Relaxed structures from a DFT study of these cases:
- (2,4-dimethylpentadienyl)(ethylcyclopentadienyl)ruthenium adsorbed on a full inhibitor layer of pyridine (bound by pyridine → C5H4N* + ½ H2; 4.5 per nm²) on bare TiN(100)
- the reaction [C5H4N]* + Ru(EtCp)(dmpd) → dmpd* + [C5H4N]Ru(EtCp)* (Ru(EtCp)(dmpd) = (2,4-dimethylpentadienyl)(ethylcyclopentadienyl)ruthenium) at a full inhibitor layer of pyridine (bound by pyridine → C5H4N* + ½ H2; 4.5 per nm²) on bare TiN(100)
- the reaction Ru(EtCp)(dmpd) → Ru(dmpd)* + EtCp* (Ru(EtCp)(dmpd) = (2,4-dimethylpentadienyl)(ethylcyclopentadienyl)ruthenium) at a full inhibitor layer of pyridine (bound by pyridine → C5H4N* + ½ H2; 4.5 per nm²) on bare TiN(100)
- the reaction Ru(EtCp)(dmpd) → Ru(EtCp)* + dmpd* (Ru(EtCp)(dmpd) = (2,4-dimethylpentadienyl)(ethylcyclopentadienyl)ruthenium) at a full inhibitor layer of pyridine (bound by pyridine → C5H4N* + ½ H2; 4.5 per nm²) on bare TiN(100)
- (2,4-dimethylpentadienyl)(ethylcyclopentadienyl)ruthenium adsorbed on a full inhibitor layer of pyridine (bound by pyridine → C5H4N* + ½ H2; 4.5 per nm²), less one molecule per cell, on bare TiN(100)
- the reaction Ru(EtCp)(dmpd) → Ru(dmpd)* + EtCp* (Ru(EtCp)(dmpd) = (2,4-dimethylpentadienyl)(ethylcyclopentadienyl)ruthenium) at a full inhibitor layer of pyridine (bound by pyridine → C5H4N* + ½ H2; 4.5 per nm²), less one molecule per cell, on bare TiN(100)
- the reaction [C5H4N]* + Ru(EtCp)(dmpd) → dmpd* + [C5H4N]Ru(EtCp)* (Ru(EtCp)(dmpd) = (2,4-dimethylpentadienyl)(ethylcyclopentadienyl)ruthenium) at a full inhibitor layer of pyridine (bound by pyridine → C5H4N* + ½ H2; 4.5 per nm²), less one molecule per cell, on bare TiN(100)
- the reaction Ru(EtCp)(dmpd) → Ru(EtCp)* + dmpd* (Ru(EtCp)(dmpd) = (2,4-dimethylpentadienyl)(ethylcyclopentadienyl)ruthenium) at a full inhibitor layer of pyridine (bound by pyridine → C5H4N* + ½ H2; 4.5 per nm²), less one molecule per cell, on bare TiN(100)

They can include metastable forms and reference structures, such as a clean host or a free molecule. Learned potentials proposed many of the starting structures, and made any amorphous part.

A slab (C49H48N87RuTi80), relaxed in r2SCAN+rVV10 with the first 80 atoms held:
265
Lattice="13.3585 0 0 0 13.3585 0 0 0 30" pbc="T T F"
N 0 0 6
N 6.679 0 6
Ti 4.676 0.668 6
Ti 11.355 0.668 6
N 2.672 1.336 6
N 9.351 1.336 6
Ti 0.668 2.004 6
Ti 7.347 2.004 6
N 5.343 2.672 6
N 12.023 2.672 6
Ti 3.34 3.34 6
Ti 10.019 3.34 6
N 1.336 4.008 6
N 8.015 4.008 6
Ti 6.011 4.676 6
Ti 12.691 4.676 6
N 4.008 5.343 6
N 10.687 5.343 6
Ti 2.004 6.011 6
Ti 8.683 6.011 6
N 0 6.679 6
N 6.679 6.679 6
Ti 4.676 7.347 6
Ti 11.355 7.347 6
N 2.672 8.015 6
N 9.351 8.015 6
Ti 0.668 8.683 6
Ti 7.347 8.683 6
N 5.343 9.351 6
N 12.023 9.351 6
Ti 3.34 10.019 6
Ti 10.019 10.019 6
N 1.336 10.687 6
N 8.015 10.687 6
Ti 6.011 11.355 6
Ti 12.691 11.355 6
N 4.008 12.023 6
N 10.687 12.023 6
Ti 2.004 12.691 6
Ti 8.683 12.691 6
Ti 0 0 8.112
Ti 6.679 0 8.112
N 4.676 0.668 8.112
N 11.355 0.668 8.112
Ti 2.672 1.336 8.112
Ti 9.351 1.336 8.112
N 0.668 2.004 8.112
N 7.347 2.004 8.112
Ti 5.343 2.672 8.112
Ti 12.023 2.672 8.112
N 3.34 3.34 8.112
N 10.019 3.34 8.112
Ti 1.336 4.008 8.112
Ti 8.015 4.008 8.112
N 6.011 4.676 8.112
N 12.691 4.676 8.112
Ti 4.008 5.343 8.112
Ti 10.687 5.343 8.112
N 2.004 6.011 8.112
N 8.683 6.011 8.112
Ti 0 6.679 8.112
Ti 6.679 6.679 8.112
N 4.676 7.347 8.112
N 11.355 7.347 8.112
Ti 2.672 8.015 8.112
Ti 9.351 8.015 8.112
N 0.668 8.683 8.112
N 7.347 8.683 8.112
Ti 5.343 9.351 8.112
Ti 12.023 9.351 8.112
N 3.34 10.019 8.112
N 10.019 10.019 8.112
Ti 1.336 10.687 8.112
Ti 8.015 10.687 8.112
N 6.011 11.355 8.112
N 12.691 11.355 8.112
Ti 4.008 12.023 8.112
Ti 10.687 12.023 8.112
N 2.004 12.691 8.112
N 8.683 12.691 8.112
Ti 4.681 0.658 10.238
Ti 11.37 0.673 10.228
Ti 7.329 2.005 10.229
Ti 10.025 3.349 10.236
N 8.023 4.013 10.244
Ti 6.029 4.667 10.23
Ti 12.717 4.672 10.228
N 10.687 5.348 10.248
Ti 1.98 6.01 10.237
Ti 8.657 6.035 10.222
N 6.67 6.675 10.244
N 13.355 6.677 10.24
Ti 4.674 7.338 10.238
Ti 11.355 7.346 10.234
N 2.677 8.007 10.247
N 9.353 8.026 10.249
Ti 0.681 8.648 10.206
Ti 7.353 8.678 10.241
N 12.016 9.354 10.238
Ti 3.345 10.014 10.232
Ti 9.987 10.043 10.223
N 1.334 10.69 10.233
Ti 6.025 11.373 10.248
Ti 12.667 11.376 10.215
N 10.682 12.033 10.244
Ti 2.007 12.727 10.232
Ti 8.682 12.671 10.24
N 6.685 0.001 10.251
N 13.356 0.001 10.253
N 2.674 1.333 10.258
N 9.351 1.336 10.252
Ti 0.658 1.993 10.254
N 5.338 2.668 10.256
N 12.027 2.679 10.251
Ti 3.329 3.304 10.258
N 1.34 3.996 10.26
N 4.002 5.329 10.258
N 5.345 9.352 10.257
N 8.004 10.683 10.26
N 4.008 12.018 10.252
N 4.69 0.661 12.237
Ti 9.358 1.349 12.24
Ti 3.999 5.33 12.245
Ti 10.694 5.358 12.235
N 0.648 8.723 12.245
Ti 12.019 9.351 12.215
Ti 1.342 10.683 12.205
N 11.342 0.707 12.295
N 0.685 1.963 12.319
N 7.394 2.042 12.261
N 5.984 4.644 12.292
N 12.679 4.72 12.278
N 2.015 5.979 12.316
N 8.718 6.043 12.269
N 7.306 8.648 12.287
Ti 5.328 9.342 12.25
N 10.045 10.042 12.293
N 12.707 11.316 12.268
N 1.963 12.661 12.295
Ti 6.695 0.002 12.42
Ti 2.68 1.31 12.444
Ti 5.35 2.661 12.378
Ti 12.02 2.685 12.422
N 3.339 3.33 12.446
N 10.025 3.354 12.416
Ti 1.33 3.989 12.384
Ti 8.034 4.033 12.353
Ti 0.007 6.694 12.408
Ti 6.66 6.663 12.413
N 4.668 7.332 12.416
N 11.354 7.357 12.409
Ti 2.664 8.005 12.357
Ti 9.354 8.032 12.361
N 3.328 10.016 12.404
Ti 7.995 10.672 12.439
N 6.01 11.345 12.428
Ti 4.002 12.01 12.363
Ti 10.675 12.02 12.413
N 8.685 12.698 12.414
Ti 13.33 13.341 12.38
C 6.531 0.858 14.431
N 5.818 2.031 14.444
N 7.813 4.771 14.423
C 0.677 7.239 14.449
N 1.918 7.824 14.428
N 9.052 8.705 14.441
N 3.677 12.64 14.424
C 3.126 0.535 14.481
C 12.739 3.111 14.466
N 0.603 3.734 14.451
C 7.042 5.91 14.457
C 8.259 9.827 14.477
C 11.413 12.324 14.456
N 12.64 12.932 14.456
H 8.969 3.382 15.415
H 10.092 7.231 15.437
H 3.405 8.872 15.401
H 4.466 10.993 15.383
H 0.878 0.316 15.517
H 5.075 3.639 15.508
C 8.347 4.264 15.538
H 2.127 4.679 15.47
C 2.42 8.427 15.514
C 4.018 11.973 15.532
C 7.149 0.456 15.619
C 5.644 2.714 15.579
C 1.171 4.17 15.581
C 9.469 8.112 15.562
H 7.787 12.938 15.603
C 13.282 13.175 15.602
H 11.184 2.375 15.747
C 12.131 2.904 15.709
C 6.707 6.424 15.712
H 12.363 6.774 15.708
C 13.331 7.263 15.659
C 7.774 10.222 15.73
H 9.893 11.478 15.7
C 10.86 11.964 15.687
C 2.973 1.105 15.751
H 2.556 2.104 15.827
H 6.068 7.301 15.766
H 7.074 11.049 15.783
C 1.722 8.519 16.705
C 6.976 1.165 16.8
C 6.183 2.304 16.786
C 0.587 4.007 16.826
C 8.099 4.801 16.791
C 0.471 7.913 16.779
C 9.113 8.563 16.823
C 3.843 12.495 16.801
C 12.772 12.82 16.84
C 3.319 0.421 16.907
C 12.724 3.344 16.887
C 7.221 5.872 16.882
C 8.21 9.615 16.903
C 11.532 12.198 16.881
H 2.998 6.209 17.456
H 4.799 8.48 17.525
H 2.148 9.06 17.541
H 7.46 0.841 17.717
H 6.028 2.903 17.671
H 3.593 3.597 17.709
H 1.075 4.39 17.715
H 8.547 4.352 17.669
H 13.25 7.957 17.696
H 9.493 8.062 17.704
H 4.132 11.919 17.671
H 13.343 13.036 17.735
H 12.24 3.177 17.844
H 11.093 11.896 17.828
H 3.187 0.882 17.882
H 6.953 6.282 17.85
H 7.86 9.968 17.868
C 3.593 5.764 18.241
C 3.92 4.388 18.37
C 5.101 8.678 18.556
H 6.133 8.342 18.664
H 5.081 9.759 18.715
C 4.191 6.473 19.341
H 3.16 8.329 19.427
C 4.724 4.224 19.537
C 4.182 7.954 19.54
H 1.461 2.53 19.616
H 5.126 3.291 19.904
H 0.937 7.199 19.886
H 0.25 3.821 19.986
H 0.04 5.636 20.032
Ru 2.737 5.025 20.128
C 4.896 5.509 20.131
C 1.249 3.447 20.161
C 0.928 6.192 20.299
H 4.484 8.179 20.567
H 5.472 5.729 21.018
H 3.001 1.747 21.249
C 1.866 3.554 21.442
C 1.544 6.076 21.584
H 2.181 8.123 21.65
C 2.613 2.393 22.038
C 1.907 4.805 22.128
C 1.975 7.304 22.339
H 1.94 1.786 22.651
H 3.446 2.716 22.665
H 2.866 7.123 22.943
H 1.173 7.635 23.005
H 2.473 4.827 23.055

A slab (C35H28N87Ti80), relaxed in r2SCAN+rVV10 with the first 80 atoms held:
230
Lattice="13.3585 0 0 0 13.3585 0 0 0 25" pbc="T T F"
N 0 0 6
N 6.679 0 6
Ti 4.676 0.668 6
Ti 11.355 0.668 6
N 2.672 1.336 6
N 9.351 1.336 6
Ti 0.668 2.004 6
Ti 7.347 2.004 6
N 5.343 2.672 6
N 12.023 2.672 6
Ti 3.34 3.34 6
Ti 10.019 3.34 6
N 1.336 4.008 6
N 8.015 4.008 6
Ti 6.011 4.676 6
Ti 12.691 4.676 6
N 4.008 5.343 6
N 10.687 5.343 6
Ti 2.004 6.011 6
Ti 8.683 6.011 6
N 0 6.679 6
N 6.679 6.679 6
Ti 4.676 7.347 6
Ti 11.355 7.347 6
N 2.672 8.015 6
N 9.351 8.015 6
Ti 0.668 8.683 6
Ti 7.347 8.683 6
N 5.343 9.351 6
N 12.023 9.351 6
Ti 3.34 10.019 6
Ti 10.019 10.019 6
N 1.336 10.687 6
N 8.015 10.687 6
Ti 6.011 11.355 6
Ti 12.691 11.355 6
N 4.008 12.023 6
N 10.687 12.023 6
Ti 2.004 12.691 6
Ti 8.683 12.691 6
Ti 0 0 8.112
Ti 6.679 0 8.112
N 4.676 0.668 8.112
N 11.355 0.668 8.112
Ti 2.672 1.336 8.112
Ti 9.351 1.336 8.112
N 0.668 2.004 8.112
N 7.347 2.004 8.112
Ti 5.343 2.672 8.112
Ti 12.023 2.672 8.112
N 3.34 3.34 8.112
N 10.019 3.34 8.112
Ti 1.336 4.008 8.112
Ti 8.015 4.008 8.112
N 6.011 4.676 8.112
N 12.691 4.676 8.112
Ti 4.008 5.343 8.112
Ti 10.687 5.343 8.112
N 2.004 6.011 8.112
N 8.683 6.011 8.112
Ti 0 6.679 8.112
Ti 6.679 6.679 8.112
N 4.676 7.347 8.112
N 11.355 7.347 8.112
Ti 2.672 8.015 8.112
Ti 9.351 8.015 8.112
N 0.668 8.683 8.112
N 7.347 8.683 8.112
Ti 5.343 9.351 8.112
Ti 12.023 9.351 8.112
N 3.34 10.019 8.112
N 10.019 10.019 8.112
Ti 1.336 10.687 8.112
Ti 8.015 10.687 8.112
N 6.011 11.355 8.112
N 12.691 11.355 8.112
Ti 4.008 12.023 8.112
Ti 10.687 12.023 8.112
N 2.004 12.691 8.112
N 8.683 12.691 8.112
Ti 4.682 0.657 10.238
Ti 11.37 0.674 10.228
Ti 7.33 2.003 10.229
Ti 10.025 3.349 10.236
N 8.023 4.012 10.244
Ti 6.03 4.668 10.227
Ti 12.717 4.672 10.229
N 10.688 5.348 10.249
Ti 1.98 6.01 10.236
Ti 8.657 6.035 10.224
N 6.671 6.676 10.245
N 13.354 6.677 10.241
Ti 4.674 7.339 10.238
Ti 11.355 7.346 10.234
N 2.677 8.007 10.247
N 9.354 8.026 10.249
Ti 0.682 8.647 10.207
Ti 7.354 8.679 10.242
N 12.016 9.354 10.238
Ti 3.345 10.013 10.231
Ti 9.987 10.044 10.222
N 1.334 10.689 10.234
Ti 6.026 11.375 10.248
Ti 12.667 11.376 10.215
N 4.008 12.017 10.249
N 10.681 12.034 10.244
Ti 2.007 12.726 10.231
Ti 8.68 12.673 10.242
N 6.684 0.001 10.257
N 13.356 0 10.253
N 2.674 1.332 10.26
N 9.351 1.336 10.253
Ti 0.658 1.992 10.255
N 5.338 2.668 10.251
N 12.028 2.679 10.251
Ti 3.328 3.304 10.256
N 1.34 3.995 10.26
N 4.002 5.329 10.256
N 5.345 9.352 10.257
N 8.004 10.684 10.26
N 4.688 0.66 12.238
Ti 9.36 1.349 12.24
Ti 3.999 5.331 12.242
Ti 10.693 5.359 12.236
Ti 5.328 9.341 12.25
Ti 12.019 9.353 12.215
Ti 1.342 10.681 12.206
N 11.343 0.708 12.295
N 0.686 1.961 12.318
N 7.392 2.04 12.265
N 5.984 4.647 12.29
N 12.68 4.719 12.282
N 2.016 5.976 12.308
N 8.719 6.042 12.27
N 7.307 8.648 12.289
N 0.65 8.721 12.254
N 10.045 10.044 12.29
N 12.705 11.316 12.267
N 1.961 12.66 12.291
Ti 6.692 0.014 12.438
Ti 2.683 1.305 12.449
Ti 5.346 2.666 12.368
Ti 12.02 2.688 12.423
N 3.339 3.33 12.445
N 10.025 3.355 12.416
Ti 1.331 3.988 12.384
Ti 8.032 4.03 12.351
Ti 0.005 6.699 12.411
Ti 6.663 6.663 12.414
N 4.668 7.332 12.416
N 11.354 7.358 12.411
Ti 2.664 8.005 12.359
Ti 9.355 8.035 12.362
N 3.328 10.014 12.403
Ti 7.992 10.676 12.438
N 6.009 11.347 12.429
Ti 4.004 12.004 12.356
Ti 10.673 12.021 12.411
N 8.683 12.701 12.418
Ti 13.328 13.34 12.38
N 5.777 2.073 14.428
N 7.81 4.757 14.419
N 1.952 7.756 14.435
N 9.067 8.724 14.442
N 3.667 12.602 14.409
C 3.135 0.503 14.486
C 6.481 0.894 14.462
C 12.749 3.09 14.469
N 0.619 3.704 14.455
C 7.064 5.912 14.458
C 0.704 7.183 14.457
C 8.26 9.836 14.473
C 11.405 12.331 14.452
N 12.642 12.917 14.456
H 4.397 10.909 15.334
H 8.943 3.34 15.4
H 4.985 3.702 15.417
H 10.154 7.29 15.448
H 3.53 8.618 15.446
H 0.902 0.243 15.522
C 5.551 2.781 15.538
C 8.349 4.241 15.527
H 2.175 4.586 15.484
C 3.976 11.896 15.504
C 1.217 4.082 15.589
C 2.537 8.19 15.557
C 9.507 8.155 15.567
C 13.295 13.125 15.603
C 7.03 0.511 15.69
C 12.161 2.846 15.715
C 6.781 6.452 15.714
H 12.447 6.605 15.742
C 0.064 7.077 15.697
C 7.769 10.232 15.723
H 9.864 11.514 15.69
C 10.843 11.975 15.68
H 7.654 12.985 15.729
C 2.986 1.046 15.767
H 11.206 2.331 15.752
H 6.175 7.352 15.773
H 7.056 11.048 15.768
H 2.594 2.052 15.865
C 6.801 1.244 16.849
C 6.022 2.391 16.779
C 0.66 3.86 16.838
C 8.148 4.798 16.78
C 1.921 8.118 16.796
C 9.143 8.608 16.825
C 3.796 12.391 16.782
C 12.783 12.759 16.837
C 3.306 0.328 16.91
C 12.786 3.22 16.899
C 7.316 5.906 16.876
C 0.653 7.552 16.862
C 8.212 9.636 16.9
C 11.525 12.175 16.875
H 4.054 11.786 17.642
H 5.811 2.996 17.652
H 1.181 4.19 17.728
H 8.606 4.347 17.651
H 9.539 8.125 17.709
H 2.421 8.507 17.674
H 0.009 12.936 17.732
H 7.228 0.925 17.795
H 7.111 6.356 17.842
H 0.135 7.477 17.813
H 11.08 11.873 17.819
H 3.177 0.772 17.892
H 12.32 3.016 17.858
H 7.848 9.981 17.863
